Relaxed structures from a DFT study of CH3NC adsorbed on Si-terminated Mo5Si3(110)

They can include metastable forms and reference structures, such as a clean host or a free molecule. Learned potentials proposed many of the starting structures, and made any amorphous part.

A slab (C2H3Mo30NSi24), relaxed in rev-vdW-DF2 with the first 21 atoms held:
60
Lattice="10.0396 0 0 -0.743 10.012 0 0 0 25" pbc="T T F"
Si 9.141 0.834 6
Si 7.344 2.503 6
Si 5.547 4.172 6
Si 3.75 5.84 6
Si 1.953 7.509 6
Si 0.156 9.178 6
Mo 6.842 0.161 7.01
Mo 1.4 1.508 7.01
Mo 3.248 3.498 7.01
Mo 7.846 4.845 7.01
Mo -0.346 6.835 7.01
Mo 4.251 8.183 7.01
Si 4.121 0.834 7.129
Si 0.527 4.172 7.129
Si 6.973 7.509 7.129
Mo 8.93 2.409 8.058
Mo 5.758 2.597 8.058
Mo 5.335 5.746 8.058
Mo 2.164 5.935 8.058
Mo 1.741 9.083 8.058
Mo 8.61 9.272 8.058
Mo 5.008 0.018 9.427
Si 0.771 0.83 9.375
Si 7.477 0.831 9.377
Mo 3.242 1.659 9.426
Mo 1.415 3.353 9.407
Si 3.87 4.181 9.377
Si 7.229 4.181 9.373
Si 0.272 7.501 9.396
Si 3.623 7.505 9.375
Mo 6.091 8.335 9.405
Mo -0.356 4.998 9.467
Mo 7.862 6.69 9.469
Mo 8.929 2.43 10.732
Mo 5.764 2.603 10.707
Mo 5.358 5.748 10.733
Mo 1.757 9.101 10.707
Mo 2.115 5.956 10.765
Mo 8.635 9.224 10.768
Mo 6.85 0.168 11.725
Mo 1.417 1.535 11.71
Mo 3.254 3.506 11.725
Mo 4.276 8.201 11.71
Si 4.134 0.848 11.838
Si 0.591 4.101 11.784
Si 6.893 7.572 11.781
Mo 7.829 4.824 11.882
Mo -0.262 6.925 11.94
Si 9.149 0.846 12.74
Si 3.76 5.848 12.74
Si 7.327 2.465 12.785
Si 5.511 4.152 12.785
Si 2.054 7.601 12.813
Si 0.24 9.288 12.815
C 8.644 5.712 13.445
N 9.355 6.499 14.089
C -0.267 6.76 15.441
H 0.769 6.415 15.584
H -0.298 7.843 15.631
H 9.106 6.237 16.139

A slab (C2H3Mo30NSi24), relaxed in rev-vdW-DF2 with the first 21 atoms held:
60
Lattice="10.0396 0 0 -0.743 10.012 0 0 0 25" pbc="T T F"
Si 9.141 0.834 6
Si 7.344 2.503 6
Si 5.547 4.172 6
Si 3.75 5.84 6
Si 1.953 7.509 6
Si 0.156 9.178 6
Mo 6.842 0.161 7.01
Mo 1.4 1.508 7.01
Mo 3.248 3.498 7.01
Mo 7.846 4.845 7.01
Mo -0.346 6.835 7.01
Mo 4.251 8.183 7.01
Si 4.121 0.834 7.129
Si 0.527 4.172 7.129
Si 6.973 7.509 7.129
Mo 8.93 2.409 8.058
Mo 5.758 2.597 8.058
Mo 5.335 5.746 8.058
Mo 2.164 5.935 8.058
Mo 1.741 9.083 8.058
Mo 8.61 9.272 8.058
Mo 4.999 0.012 9.432
Si 0.774 0.832 9.378
Si 7.466 0.832 9.38
Mo 3.236 1.648 9.432
Mo 1.412 3.351 9.412
Si 3.872 4.168 9.38
Si 7.222 4.173 9.387
Mo -0.356 4.995 9.447
Mo 7.858 6.689 9.447
Si 0.271 7.5 9.391
Si 3.624 7.509 9.377
Mo 6.089 8.331 9.413
Mo 8.944 2.422 10.731
Mo 5.738 2.575 10.725
Mo 5.349 5.761 10.729
Mo 2.135 5.935 10.731
Mo 1.739 9.08 10.723
Mo 8.613 9.241 10.732
Mo 6.839 0.159 11.735
Mo 1.403 1.511 11.734
Mo 3.248 3.494 11.734
Mo 4.256 8.185 11.733
Si 4.117 0.829 11.847
Si 0.586 4.124 11.79
Mo 7.813 4.811 11.77
Si 6.925 7.561 11.795
Mo -0.366 6.811 11.927
Si 9.135 0.818 12.75
Si 3.735 5.833 12.749
Si 7.341 2.493 12.769
Si 5.535 4.167 12.766
Si 1.98 7.514 12.771
Si 0.159 9.203 12.773
C 8.972 6 13.664
N 8.717 5.685 14.793
H 7.514 4.063 15.257
C 8.08 4.872 15.762
H 8.829 4.426 16.431
H 7.385 5.476 16.363

A slab (C2H3Mo30NSi24), relaxed in rev-vdW-DF2 with the first 21 atoms held:
60
Lattice="10.0396 0 0 -0.743 10.012 0 0 0 25" pbc="T T F"
Si 9.141 0.834 6
Si 7.344 2.503 6
Si 5.547 4.172 6
Si 3.75 5.84 6
Si 1.953 7.509 6
Si 0.156 9.178 6
Mo 6.842 0.161 7.01
Mo 1.4 1.508 7.01
Mo 3.248 3.498 7.01
Mo 7.846 4.845 7.01
Mo -0.346 6.835 7.01
Mo 4.251 8.183 7.01
Si 4.121 0.834 7.129
Si 0.527 4.172 7.129
Si 6.973 7.509 7.129
Mo 8.93 2.409 8.058
Mo 5.758 2.597 8.058
Mo 5.335 5.746 8.058
Mo 2.164 5.935 8.058
Mo 1.741 9.083 8.058
Mo 8.61 9.272 8.058
Mo 4.998 0.012 9.432
Si 0.774 0.832 9.378
Si 7.465 0.833 9.38
Mo 3.236 1.648 9.432
Mo 1.412 3.351 9.413
Si 3.872 4.169 9.38
Si 7.222 4.174 9.387
Mo -0.356 4.995 9.447
Mo 7.858 6.689 9.447
Si 0.271 7.5 9.391
Si 3.624 7.509 9.378
Mo 6.089 8.331 9.413
Mo 8.944 2.423 10.73
Mo 5.737 2.575 10.725
Mo 5.348 5.762 10.73
Mo 2.134 5.935 10.732
Mo 1.739 9.081 10.722
Mo 8.612 9.242 10.732
Mo 6.839 0.16 11.735
Mo 1.402 1.512 11.734
Mo 3.248 3.495 11.734
Mo 4.255 8.185 11.734
Si 4.117 0.829 11.847
Si 0.584 4.126 11.793
Mo 7.813 4.811 11.77
Si 6.923 7.562 11.793
Mo -0.367 6.813 11.926
Si 9.135 0.819 12.75
Si 3.734 5.833 12.749
Si 7.341 2.492 12.767
Si 5.536 4.168 12.767
Si 1.979 7.515 12.771
Si 0.159 9.204 12.772
C 8.945 6.028 13.665
N 8.673 5.734 14.796
H 7.294 4.261 15.265
C 7.981 4.972 15.768
H 8.695 4.408 16.384
H 7.397 5.635 16.422
